Relaxed surfaces of BeC2B4N2 (Pnma)

Miller indices refer to the conventional cell with roughly a = 18.0 Å, b = 2.6 Å, c = 6.2 Å. A slab's termination, or an adsorbate's site, needn't be the most stable one. Unless it was free, the lattice is the bulk crystal's, which may come from another functional.

A (001) slab (32 B, 8 Be, 16 C and 16 N atoms), relaxed in r2SCAN:
72
Lattice="2.6076 0 0 0 17.9918 0 0 0 24.5006" pbc="T T F"
Be 0.652 4.891 6.996
B 1.956 14.624 7.135
B 1.956 10.105 7.228
N 0.652 10.801 7.202
N 1.956 8.653 7.325
B 0.652 12.247 7.269
C 0.652 15.401 7.324
B 0.652 7.96 7.434
C 1.956 13.084 7.356
B 0.652 16.913 7.408
N 1.956 17.654 7.44
B 1.956 1.072 7.584
N 0.652 1.803 7.663
C 0.652 6.439 7.737
B 0.652 3.197 7.903
C 1.956 4.07 7.997
B 1.956 5.759 8.021
Be 0.652 13.904 8.446
Be 1.956 4.072 9.914
B 0.652 12.316 10.283
C 0.652 13.943 10.375
B 1.956 14.786 10.418
C 1.956 11.602 10.486
N 1.956 16.216 10.509
B 1.956 10.079 10.615
B 0.652 16.919 10.553
N 0.652 0.364 10.662
B 1.956 1.075 10.732
N 0.652 9.353 10.655
N 1.956 7.212 10.828
B 0.652 7.927 10.769
C 1.956 2.6 10.924
B 1.956 5.793 10.983
B 0.652 3.307 11.139
C 0.652 4.944 11.057
Be 1.956 13.081 11.529
Be 0.652 4.911 12.972
C 1.956 13.048 13.444
B 1.956 14.685 13.362
B 0.652 12.199 13.518
C 0.652 15.392 13.577
B 1.956 10.065 13.732
N 0.652 10.78 13.673
N 1.956 8.639 13.846
B 0.652 16.917 13.769
N 1.956 17.628 13.839
B 1.956 1.073 13.948
B 0.652 7.913 13.886
N 0.652 1.775 13.992
C 0.652 6.389 14.015
B 0.652 3.206 14.082
C 1.956 4.049 14.126
B 1.956 5.676 14.217
Be 0.652 13.92 14.587
Be 1.956 4.087 16.055
B 0.652 12.233 16.479
C 0.652 13.922 16.504
B 1.956 14.795 16.598
C 1.956 11.553 16.764
N 1.956 16.189 16.838
B 0.652 16.92 16.916
N 0.652 0.338 17.061
B 1.956 1.079 17.092
C 0.652 4.908 17.145
B 1.956 10.031 17.067
C 1.956 2.59 17.176
B 1.956 5.745 17.231
N 0.652 9.339 17.176
N 1.956 7.191 17.298
B 0.652 7.886 17.272
B 0.652 3.368 17.366
Be 1.956 13.101 17.504
